Relaxed structures from a DFT study of CH3I adsorbed on Al/Co-terminated CoAl(110)

They can include metastable forms and reference structures, such as a clean host or a free molecule. Learned potentials proposed many of the starting structures, and made any amorphous part.

A slab (Al32CCo32H3I), relaxed in rev-vdW-DF2 with the first 32 atoms held:
69
Lattice="9.8332 0 0 -3.2777 9.2708 0 0 0 25" pbc="T T F"
Al 0 0 6
Co 2.458 0 6
Al 4.917 0 6
Co 7.375 0 6
Co -0.819 2.318 6
Al 1.639 2.318 6
Co 4.097 2.318 6
Al 6.555 2.318 6
Al -1.639 4.635 6
Co 0.819 4.635 6
Al 3.278 4.635 6
Co 5.736 4.635 6
Co -2.458 6.953 6
Al 0 6.953 6
Co 2.458 6.953 6
Al 4.917 6.953 6
Co 0.819 1.159 8.007
Al 3.278 1.159 8.007
Co 5.736 1.159 8.007
Al 8.194 1.159 8.007
Al 0 3.477 8.007
Co 2.458 3.477 8.007
Al 4.917 3.477 8.007
Co 7.375 3.477 8.007
Co -0.819 5.794 8.007
Al 1.639 5.794 8.007
Co 4.097 5.794 8.007
Al 6.555 5.794 8.007
Al -1.639 8.112 8.007
Co 0.819 8.112 8.007
Al 3.278 8.112 8.007
Co 5.736 8.112 8.007
Al 0.001 0 10.002
Al 4.917 0 10.03
Co 7.369 0.01 9.993
Al 1.622 2.329 10.016
Co 4.11 2.313 10.001
Co 9.004 2.319 9.996
Al -1.64 4.636 10.012
Co 0.815 4.644 9.996
Al 3.278 4.635 10.002
Co 5.739 4.627 9.998
Al 4.933 6.941 10.013
Co -2.449 6.953 9.998
Co 2.447 6.955 9.993
Co -0.811 9.26 10.001
Al 6.553 2.315 10.057
Al 0.002 6.957 10.057
Co 0.775 1.137 11.935
Co 2.464 3.525 11.935
Co 4.082 5.756 11.932
Co 5.767 8.14 11.932
Al 3.171 1.234 12.01
Co 7.396 3.513 11.958
Co -0.846 5.763 11.959
Al 3.37 8.046 11.99
Co 5.686 1.1 12.051
Al 8.173 1.173 12.126
Al 0.018 3.464 12.144
Al 4.93 3.47 12.135
Al 1.619 5.809 12.126
Al 6.53 5.813 12.146
Al -1.628 8.102 12.136
Co 0.859 8.179 12.052
I 4.886 0.025 14.252
H 3.087 7.135 15.11
H 4.153 8.606 15.052
C 3.195 8.19 15.38
H 2.971 8.394 16.432

A slab (Al32CCo32H3I), relaxed in rev-vdW-DF2 with the first 32 atoms held:
69
Lattice="9.8332 0 0 -3.2777 9.2708 0 0 0 25" pbc="T T F"
Al 0 0 6
Co 2.458 0 6
Al 4.917 0 6
Co 7.375 0 6
Co -0.819 2.318 6
Al 1.639 2.318 6
Co 4.097 2.318 6
Al 6.555 2.318 6
Al -1.639 4.635 6
Co 0.819 4.635 6
Al 3.278 4.635 6
Co 5.736 4.635 6
Co -2.458 6.953 6
Al 0 6.953 6
Co 2.458 6.953 6
Al 4.917 6.953 6
Co 0.819 1.159 8.007
Al 3.278 1.159 8.007
Co 5.736 1.159 8.007
Al 8.194 1.159 8.007
Al 0 3.477 8.007
Co 2.458 3.477 8.007
Al 4.917 3.477 8.007
Co 7.375 3.477 8.007
Co -0.819 5.794 8.007
Al 1.639 5.794 8.007
Co 4.097 5.794 8.007
Al 6.555 5.794 8.007
Al -1.639 8.112 8.007
Co 0.819 8.112 8.007
Al 3.278 8.112 8.007
Co 5.736 8.112 8.007
Co 7.375 0.002 9.995
Al 1.638 2.316 10.044
Co 4.081 2.327 10.008
Al 6.556 2.318 10.014
Co 9.012 2.314 9.991
Co 0.834 4.623 10.01
Al 3.278 4.636 10.043
Co 5.735 4.64 9.992
Al 8.191 4.637 10.015
Co -2.457 6.954 9.995
Al 0 6.954 10.014
Co 2.462 6.954 9.993
Al 4.921 6.959 10.017
Co -0.823 9.268 9.991
Al 1.641 9.268 10.014
Al 6.553 9.268 10.018
Co 0.802 1.135 11.947
Co 5.734 1.164 11.931
Co 7.369 3.477 11.943
Co -0.814 5.795 11.931
Co 4.115 5.822 11.941
Co 0.821 8.107 11.943
Co 5.738 8.115 11.95
Al 3.29 1.123 12.082
Al -0.039 3.476 12.082
Co 2.455 3.472 12.076
Al 4.937 3.48 12.088
Al 1.636 5.815 12.094
Al 6.569 5.801 12.141
Al 3.279 8.127 12.143
Al 8.185 1.157 12.152
Al -1.639 8.103 12.152
I 2.249 3.162 14.583
H 3.236 5.628 15.127
H 4.552 4.399 15.324
C 3.518 4.665 15.563
H 3.305 4.604 16.635

A slab (Al32CCo32H3I), relaxed in rev-vdW-DF2 with the first 32 atoms held:
69
Lattice="9.8332 0 0 -3.2777 9.2708 0 0 0 25" pbc="T T F"
Al 0 0 6
Co 2.458 0 6
Al 4.917 0 6
Co 7.375 0 6
Co -0.819 2.318 6
Al 1.639 2.318 6
Co 4.097 2.318 6
Al 6.555 2.318 6
Al -1.639 4.635 6
Co 0.819 4.635 6
Al 3.278 4.635 6
Co 5.736 4.635 6
Co -2.458 6.953 6
Al 0 6.953 6
Co 2.458 6.953 6
Al 4.917 6.953 6
Co 0.819 1.159 8.007
Al 3.278 1.159 8.007
Co 5.736 1.159 8.007
Al 8.194 1.159 8.007
Al 0 3.477 8.007
Co 2.458 3.477 8.007
Al 4.917 3.477 8.007
Co 7.375 3.477 8.007
Co -0.819 5.794 8.007
Al 1.639 5.794 8.007
Co 4.097 5.794 8.007
Al 6.555 5.794 8.007
Al -1.639 8.112 8.007
Co 0.819 8.112 8.007
Al 3.278 8.112 8.007
Co 5.736 8.112 8.007
Al 0 0 10.043
Co 2.444 0.012 10.008
Co -0.803 2.307 10.01
Al 1.64 2.319 10.044
Co 4.099 2.321 9.991
Al 6.555 2.317 10.014
Co 0.822 4.638 9.991
Al 3.28 4.639 10.018
Co 5.736 4.633 9.995
Al 8.192 4.638 10.015
Al 4.912 6.947 10.017
Al 0 6.952 10.014
Co 2.456 6.953 9.995
Co 7.37 6.952 9.992
Al 1.642 9.27 10.014
Co 4.098 9.267 9.992
Co 5.741 1.159 11.943
Co 2.475 3.5 11.947
Co 7.376 3.471 11.931
Co -0.821 5.8 11.943
Co 4.095 5.791 11.95
Co 0.814 8.111 11.931
Co 5.716 8.086 11.941
Co 0.822 1.162 12.076
Al 3.316 1.159 12.082
Al 8.174 1.155 12.094
Al -0.012 3.513 12.083
Al 6.554 5.779 12.142
Al -1.635 8.091 12.088
Al 3.264 8.106 12.143
Al 4.925 3.479 12.152
Al 1.638 5.804 12.152
I 1.044 1.456 14.584
H 5.61 8.964 15.124
H -2.621 8.141 15.321
C 6.612 9.023 15.562
H -3.237 9.243 16.634

A slab (Al32CCo32H3I), relaxed in rev-vdW-DF2 with the first 32 atoms held:
69
Lattice="9.8332 0 0 -3.2777 9.2708 0 0 0 25" pbc="T T F"
Al 0 0 6
Co 2.458 0 6
Al 4.917 0 6
Co 7.375 0 6
Co -0.819 2.318 6
Al 1.639 2.318 6
Co 4.097 2.318 6
Al 6.555 2.318 6
Al -1.639 4.635 6
Co 0.819 4.635 6
Al 3.278 4.635 6
Co 5.736 4.635 6
Co -2.458 6.953 6
Al 0 6.953 6
Co 2.458 6.953 6
Al 4.917 6.953 6
Co 0.819 1.159 8.007
Al 3.278 1.159 8.007
Co 5.736 1.159 8.007
Al 8.194 1.159 8.007
Al 0 3.477 8.007
Co 2.458 3.477 8.007
Al 4.917 3.477 8.007
Co 7.375 3.477 8.007
Co -0.819 5.794 8.007
Al 1.639 5.794 8.007
Co 4.097 5.794 8.007
Al 6.555 5.794 8.007
Al -1.639 8.112 8.007
Co 0.819 8.112 8.007
Al 3.278 8.112 8.007
Co 5.736 8.112 8.007
Co 2.461 0.003 9.991
Al 4.919 0.003 10.018
Al 9.831 0.003 10.014
Al 1.638 2.317 10.014
Co 4.095 2.317 9.995
Al 6.551 2.312 10.017
Co 9.01 2.317 9.993
Al -1.639 4.635 10.043
Co 0.804 4.647 10.01
Al 3.28 4.634 10.015
Co 5.737 4.631 9.992
Co -2.443 6.944 10.008
Al 0.001 6.955 10.044
Co 2.46 6.957 9.991
Al 4.916 6.953 10.014
Co 4.098 9.269 9.995
Co 0.818 1.163 11.943
Co 7.356 3.449 11.941
Co 2.453 3.476 11.931
Co 4.103 5.794 11.943
Co 0.836 8.136 11.946
Co 5.738 8.107 11.931
Co 5.734 1.156 11.95
Al 8.193 1.144 12.144
Al 0.003 3.455 12.095
Al 4.903 3.47 12.141
Co -0.817 5.799 12.076
Al 1.677 5.795 12.083
Al 6.535 5.79 12.085
Al -1.651 8.148 12.083
Al 3.277 1.168 12.151
Al 3.287 8.114 12.152
I -0.62 6.102 14.584
H 8.054 3.702 15.074
H 6.843 5.021 15.354
C 7.859 4.667 15.553
H 8.106 4.672 16.619

A slab (Al32CCo32H3I), relaxed in rev-vdW-DF2 with the first 32 atoms held:
69
Lattice="9.8332 0 0 -3.2777 9.2708 0 0 0 25" pbc="T T F"
Al 0 0 6
Co 2.458 0 6
Al 4.917 0 6
Co 7.375 0 6
Co -0.819 2.318 6
Al 1.639 2.318 6
Co 4.097 2.318 6
Al 6.555 2.318 6
Al -1.639 4.635 6
Co 0.819 4.635 6
Al 3.278 4.635 6
Co 5.736 4.635 6
Co -2.458 6.953 6
Al 0 6.953 6
Co 2.458 6.953 6
Al 4.917 6.953 6
Co 0.819 1.159 8.007
Al 3.278 1.159 8.007
Co 5.736 1.159 8.007
Al 8.194 1.159 8.007
Al 0 3.477 8.007
Co 2.458 3.477 8.007
Al 4.917 3.477 8.007
Co 7.375 3.477 8.007
Co -0.819 5.794 8.007
Al 1.639 5.794 8.007
Co 4.097 5.794 8.007
Al 6.555 5.794 8.007
Al -1.639 8.112 8.007
Co 0.819 8.112 8.007
Al 3.278 8.112 8.007
Co 5.736 8.112 8.007
Al 4.916 0 10.043
Co 7.361 0.012 10.008
Co -0.818 2.322 9.991
Al 1.639 2.317 10.014
Co 4.113 2.308 10.01
Al 6.557 2.319 10.044
Al -1.637 4.639 10.018
Co 0.819 4.634 9.995
Al 3.276 4.638 10.015
Co 5.739 4.638 9.991
Al -0.005 6.947 10.017
Co 2.454 6.952 9.992
Al 4.916 6.952 10.014
Co 7.373 6.953 9.995
Al -3.275 9.27 10.014
Co -0.819 9.267 9.992
Co 0.824 1.159 11.943
Co 2.459 3.471 11.931
Co 7.391 3.5 11.947
Co -0.822 5.792 11.95
Co 4.095 5.8 11.943
Co 0.8 8.086 11.941
Co 5.731 8.112 11.931
Al 3.257 1.155 12.094
Co 5.739 1.163 12.076
Al 8.232 1.159 12.082
Al 4.904 3.513 12.082
Al 1.637 5.779 12.142
Al -1.653 8.106 12.143
Al 3.281 8.091 12.088
Al 0.009 3.479 12.152
Al 6.555 5.804 12.152
I 5.961 1.459 14.583
H 0.706 8.951 15.112
H 2.313 8.145 15.334
C 1.702 9.023 15.561
H 1.671 9.249 16.631
